Relaxed surfaces of Pt4Cu3Au12 (P63/m)

Miller indices refer to the conventional cell with roughly a = 12.3 Å, c = 4.7 Å. A slab's termination, or an adsorbate's site, needn't be the most stable one. Unless it was free, the lattice is the bulk crystal's, which may come from another functional.

A (0001) slab (48 Au, 12 Cu and 16 Pt atoms), relaxed in RPBE:
76
Lattice="12.5092 0 0 -6.2546 10.8333 0 0 0 21.4095" pbc="T T F"
Au -0.644 1.547 7.013
Au 5.237 9.502 7.013
Au -4.593 10.617 7.013
Au 4.312 0.902 7.079
Au 6.904 1.999 7.086
Au 9.572 3.284 7.079
Au 4.534 3.855 7.086
Au -0.277 4.456 7.059
Au 7.326 4.98 7.086
Au 4.879 6.648 7.079
Au 2.534 8.365 7.059
Au -2.257 8.845 7.059
Pt 9.161 0.353 7.173
Pt 1.98 2.723 7.173
Cu 2.261 5.513 7.248
Cu -2.611 6.119 7.248
Pt 7.623 7.757 7.173
Cu 0.35 10.035 7.248
Pt 0 7.222 7.255
Pt 6.255 3.611 9.445
Au 10.844 0.227 9.506
Cu 5.9 0.794 9.485
Au 1.03 1.328 9.506
Au 8.548 1.97 9.507
Au 3.686 2.446 9.507
Pt -1.326 3.113 9.458
Cu 8.871 4.713 9.485
Cu 3.992 5.327 9.485
Au 6.53 6.418 9.507
Pt 4.222 8.129 9.458
Au 6.89 9.277 9.506
Pt -2.896 10.425 9.458
Au 1.419 4.178 9.559
Au -1.066 5.893 9.568
Au 1.685 6.964 9.568
Au -3.346 7.515 9.559
Au -0.618 8.81 9.568
Au 1.927 9.973 9.559
Au 6.873 2.023 11.842
Au 4.57 3.87 11.842
Au 7.321 4.941 11.842
Au 4.328 0.86 11.851
Au -0.636 1.556 11.903
Au 9.601 3.318 11.851
Au -0.275 4.416 11.902
Cu 2.262 5.507 11.924
Cu -2.617 6.121 11.924
Au 4.836 6.655 11.851
Au 2.568 8.387 11.902
Au -2.293 8.864 11.902
Au 5.225 9.505 11.903
Cu 0.355 10.039 11.924
Au -4.589 10.606 11.903
Pt 9.15 0.408 11.951
Pt 2.033 2.705 11.951
Pt 0 7.222 11.964
Pt 7.58 7.72 11.951
Cu 5.905 0.799 14.161
Pt -1.368 3.077 14.237
Pt 6.255 3.611 14.155
Cu 8.865 4.715 14.161
Cu 3.994 5.32 14.161
Pt 4.274 8.11 14.237
Pt -2.906 10.48 14.237
Au 1.375 4.186 14.33
Au -1.071 5.854 14.323
Au 1.721 6.979 14.323
Au -3.318 7.549 14.33
Au -0.649 8.834 14.323
Au 1.942 9.932 14.33
Au 10.847 0.216 14.397
Au 1.018 1.331 14.397
Au 8.511 1.988 14.351
Au 3.721 2.468 14.351
Au 6.532 6.377 14.351
Au 6.899 9.286 14.397

A (0001) slab with H added as an adsorbate (48 Au, 12 Cu, 1 H and 16 Pt atoms), relaxed in RPBE with the first 38 atoms held:
77
Lattice="12.5092 0 0 -6.2546 10.8333 0 0 0 21.4095" pbc="T T F"
Au 4.312 0.902 5.829
Au -0.644 1.547 5.763
Au 6.904 1.999 5.836
Au 9.572 3.284 5.829
Au 4.534 3.855 5.836
Au -0.277 4.456 5.809
Au 7.326 4.98 5.836
Au 4.879 6.648 5.829
Au 2.534 8.365 5.809
Au -2.257 8.845 5.809
Au 5.237 9.502 5.763
Au -4.593 10.617 5.763
Pt 9.161 0.353 5.923
Pt 1.98 2.723 5.923
Pt 7.623 7.757 5.923
Cu 2.261 5.513 5.998
Cu -2.611 6.119 5.998
Pt 0 7.222 6.005
Cu 0.35 10.035 5.998
Cu 5.9 0.794 8.235
Pt -1.326 3.113 8.208
Pt 6.255 3.611 8.195
Cu 8.871 4.713 8.235
Cu 3.992 5.327 8.235
Pt 4.222 8.129 8.208
Pt -2.896 10.425 8.208
Au 10.844 0.227 8.256
Au 1.03 1.328 8.256
Au 8.548 1.97 8.257
Au 3.686 2.446 8.257
Au 1.419 4.178 8.309
Au -1.066 5.893 8.318
Au 6.53 6.418 8.257
Au 1.685 6.964 8.318
Au -3.346 7.515 8.309
Au -0.618 8.81 8.318
Au 6.89 9.277 8.256
Au 1.927 9.973 8.309
Au 4.329 0.868 10.601
Au -0.636 1.557 10.649
Au 6.878 2.037 10.593
Au 9.593 3.315 10.601
Au 4.58 3.858 10.593
Au 7.306 4.938 10.593
Au 4.841 6.65 10.601
Au 5.224 9.504 10.649
Au -4.588 10.606 10.649
Pt 9.136 0.407 10.705
Pt 2.039 2.718 10.705
Au -0.282 4.415 10.65
Cu 2.267 5.505 10.678
Cu -2.621 6.118 10.678
Pt 0 7.222 10.71
Pt 7.589 7.709 10.705
Au 2.572 8.382 10.65
Au -2.291 8.87 10.65
Cu 0.354 10.044 10.678
Cu 5.902 0.792 12.903
Cu 8.872 4.716 12.903
Cu 3.989 5.326 12.903
Pt -1.355 3.071 12.993
Pt 6.255 3.611 12.986
Pt 4.272 8.124 12.993
Pt -2.917 10.471 12.993
Au 10.849 0.219 13.143
Au 1.02 1.329 13.143
Au 8.532 1.98 13.103
Au 3.703 2.455 13.103
Au 1.366 4.193 13.087
Au -1.069 5.849 13.078
Au 6.529 6.399 13.103
Au 1.724 6.983 13.078
Au -3.306 7.553 13.087
Au -0.654 8.835 13.078
Au 6.895 9.286 13.143
Au 1.94 9.92 13.087
H 6.255 3.611 14.546

A (0001) slab with H added as an adsorbate (48 Au, 12 Cu, 1 H and 16 Pt atoms), relaxed in RPBE with the first 38 atoms held:
77
Lattice="12.5092 0 0 -6.2546 10.8333 0 0 0 21.4095" pbc="T T F"
Au 4.312 0.902 5.829
Au -0.644 1.547 5.763
Au 6.904 1.999 5.836
Au 9.572 3.284 5.829
Au 4.534 3.855 5.836
Au -0.277 4.456 5.809
Au 7.326 4.98 5.836
Au 4.879 6.648 5.829
Au 2.534 8.365 5.809
Au -2.257 8.845 5.809
Au 5.237 9.502 5.763
Au -4.593 10.617 5.763
Pt 9.161 0.353 5.923
Pt 1.98 2.723 5.923
Pt 7.623 7.757 5.923
Cu 2.261 5.513 5.998
Cu -2.611 6.119 5.998
Pt 0 7.222 6.005
Cu 0.35 10.035 5.998
Cu 5.9 0.794 8.235
Pt -1.326 3.113 8.208
Pt 6.255 3.611 8.195
Cu 8.871 4.713 8.235
Cu 3.992 5.327 8.235
Pt 4.222 8.129 8.208
Pt -2.896 10.425 8.208
Au 10.844 0.227 8.256
Au 1.03 1.328 8.256
Au 8.548 1.97 8.257
Au 3.686 2.446 8.257
Au 1.419 4.178 8.309
Au -1.066 5.893 8.318
Au 6.53 6.418 8.257
Au 1.685 6.964 8.318
Au -3.346 7.515 8.309
Au -0.618 8.81 8.318
Au 6.89 9.277 8.256
Au 1.927 9.973 8.309
Au 4.323 0.865 10.599
Au 6.878 2.027 10.589
Au 9.605 3.309 10.612
Au 4.561 3.872 10.588
Au 7.33 4.94 10.587
Au 4.846 6.66 10.601
Au 2.577 8.389 10.649
Pt 9.159 0.412 10.698
Au -0.637 1.569 10.661
Pt 2.018 2.71 10.701
Au -0.287 4.41 10.655
Cu 2.257 5.506 10.675
Cu -2.611 6.117 10.675
Pt 0.006 7.213 10.713
Pt 7.591 7.722 10.699
Au -2.286 8.867 10.651
Au 5.228 9.517 10.655
Cu 0.36 10.044 10.669
Au -4.592 10.61 10.654
Cu 5.915 0.813 12.905
Pt 6.256 3.618 12.905
Cu 8.858 4.722 12.912
Cu 4.007 5.321 12.911
Pt 4.288 8.12 12.994
Pt -2.904 10.485 12.994
Au 8.512 1.986 13.099
Au 3.725 2.465 13.095
Pt -1.352 3.082 13.091
Au 1.397 4.202 13.085
Au -1.058 5.866 13.074
Au 6.533 6.386 13.093
Au 1.737 6.988 13.073
Au -3.305 7.552 13.079
Au -0.644 8.85 13.064
Au 6.908 9.287 13.149
Au 1.951 9.927 13.078
Au 10.854 0.215 13.159
Au 1.035 1.329 13.167
H -1.387 3.088 14.646

A (0001) slab with S added as an adsorbate (48 Au, 12 Cu, 16 Pt and 1 S atoms), relaxed in RPBE with the first 38 atoms held:
77
Lattice="12.5092 0 0 -6.2546 10.8333 0 0 0 21.4095" pbc="T T F"
Au 4.312 0.902 5.829
Au -0.644 1.547 5.763
Au 6.904 1.999 5.836
Au 9.572 3.284 5.829
Au 4.534 3.855 5.836
Au -0.277 4.456 5.809
Au 7.326 4.98 5.836
Au 4.879 6.648 5.829
Au 2.534 8.365 5.809
Au -2.257 8.845 5.809
Au 5.237 9.502 5.763
Au -4.593 10.617 5.763
Pt 9.161 0.353 5.923
Pt 1.98 2.723 5.923
Pt 7.623 7.757 5.923
Cu 2.261 5.513 5.998
Cu -2.611 6.119 5.998
Pt 0 7.222 6.005
Cu 0.35 10.035 5.998
Cu 5.9 0.794 8.235
Pt -1.326 3.113 8.208
Pt 6.255 3.611 8.195
Cu 8.871 4.713 8.235
Cu 3.992 5.327 8.235
Pt 4.222 8.129 8.208
Pt -2.896 10.425 8.208
Au 10.844 0.227 8.256
Au 1.03 1.328 8.256
Au 8.548 1.97 8.257
Au 3.686 2.446 8.257
Au 1.419 4.178 8.309
Au -1.066 5.893 8.318
Au 6.53 6.418 8.257
Au 1.685 6.964 8.318
Au -3.346 7.515 8.309
Au -0.618 8.81 8.318
Au 6.89 9.277 8.256
Au 1.927 9.973 8.309
Au 4.33 0.865 10.592
Au 6.874 2.042 10.578
Au 9.606 3.325 10.642
Au 4.541 3.873 10.579
Au 7.335 4.943 10.609
Au 4.84 6.661 10.594
Au 2.573 8.396 10.645
Au -2.285 8.867 10.641
Au 5.229 9.514 10.645
Pt 9.163 0.416 10.689
Au -0.638 1.565 10.681
Pt 2.004 2.692 10.687
Au -0.311 4.43 10.673
Cu 2.243 5.514 10.658
Cu -2.615 6.118 10.654
Pt 0.007 7.234 10.743
Pt 7.584 7.716 10.693
Cu 0.366 10.06 10.661
Au -4.583 10.6 10.65
Cu 5.909 0.826 12.906
Pt 6.191 3.615 12.887
Cu 4.005 5.323 12.913
Au 1.461 4.208 13.024
Cu 8.673 4.71 13.031
Au -3.317 7.588 13.039
Pt 4.305 8.13 13.001
Pt -2.889 10.484 12.997
Au 1.058 1.295 13.148
Au 8.468 1.936 13.06
Au 3.711 2.434 13.113
Pt -1.272 2.939 13.101
Au -0.937 6.028 13.096
Au 6.493 6.39 13.097
Au 1.79 7.011 13.079
Au -0.615 8.92 13.057
Au 1.985 9.919 13.096
Au 10.876 0.155 13.161
Au 6.92 9.279 13.158
S -2.148 4.501 14.494

A (0001) slab with S added as an adsorbate (48 Au, 12 Cu, 16 Pt and 1 S atoms), relaxed in RPBE with the first 38 atoms held:
77
Lattice="12.5092 0 0 -6.2546 10.8333 0 0 0 21.4095" pbc="T T F"
Au 4.312 0.902 5.829
Au -0.644 1.547 5.763
Au 6.904 1.999 5.836
Au 9.572 3.284 5.829
Au 4.534 3.855 5.836
Au -0.277 4.456 5.809
Au 7.326 4.98 5.836
Au 4.879 6.648 5.829
Au 2.534 8.365 5.809
Au -2.257 8.845 5.809
Au 5.237 9.502 5.763
Au -4.593 10.617 5.763
Pt 9.161 0.353 5.923
Pt 1.98 2.723 5.923
Pt 7.623 7.757 5.923
Cu 2.261 5.513 5.998
Cu -2.611 6.119 5.998
Pt 0 7.222 6.005
Cu 0.35 10.035 5.998
Cu 5.9 0.794 8.235
Pt -1.326 3.113 8.208
Pt 6.255 3.611 8.195
Cu 8.871 4.713 8.235
Cu 3.992 5.327 8.235
Pt 4.222 8.129 8.208
Pt -2.896 10.425 8.208
Au 10.844 0.227 8.256
Au 1.03 1.328 8.256
Au 8.548 1.97 8.257
Au 3.686 2.446 8.257
Au 1.419 4.178 8.309
Au -1.066 5.893 8.318
Au 6.53 6.418 8.257
Au 1.685 6.964 8.318
Au -3.346 7.515 8.309
Au -0.618 8.81 8.318
Au 6.89 9.277 8.256
Au 1.927 9.973 8.309
Au 4.32 0.907 10.631
Au -0.636 1.565 10.648
Au 6.881 2.057 10.608
Au 9.602 3.33 10.593
Au 4.569 3.873 10.637
Au -0.269 4.422 10.646
Au 7.314 4.946 10.592
Au 4.823 6.649 10.622
Au 2.565 8.388 10.64
Au -2.286 8.889 10.636
Au 5.226 9.511 10.636
Au -4.593 10.624 10.637
Pt 9.139 0.412 10.695
Pt 2.046 2.713 10.72
Cu 2.277 5.505 10.69
Cu -2.621 6.135 10.67
Pt 0.001 7.226 10.695
Pt 7.582 7.724 10.692
Cu 0.343 10.063 10.665
Cu 5.938 0.735 12.869
Cu 8.922 4.721 12.886
Pt -1.334 3.091 12.995
Pt 6.401 3.629 13.015
Cu 3.94 5.509 13.029
Pt 4.238 8.21 12.972
Pt -2.953 10.423 12.966
Au 1.003 1.334 13.146
Au 8.592 1.964 13.079
Au 1.35 4.201 13.067
Au -1.061 5.867 13.079
Au 6.559 6.471 13.075
Au 1.68 7.027 13.073
Au -3.302 7.544 13.077
Au -0.67 8.827 13.079
Au 6.889 9.305 13.148
Au 1.923 9.941 13.082
Au 10.862 0.233 13.161
Au 3.705 2.282 13.321
S 4.778 4.075 14.531
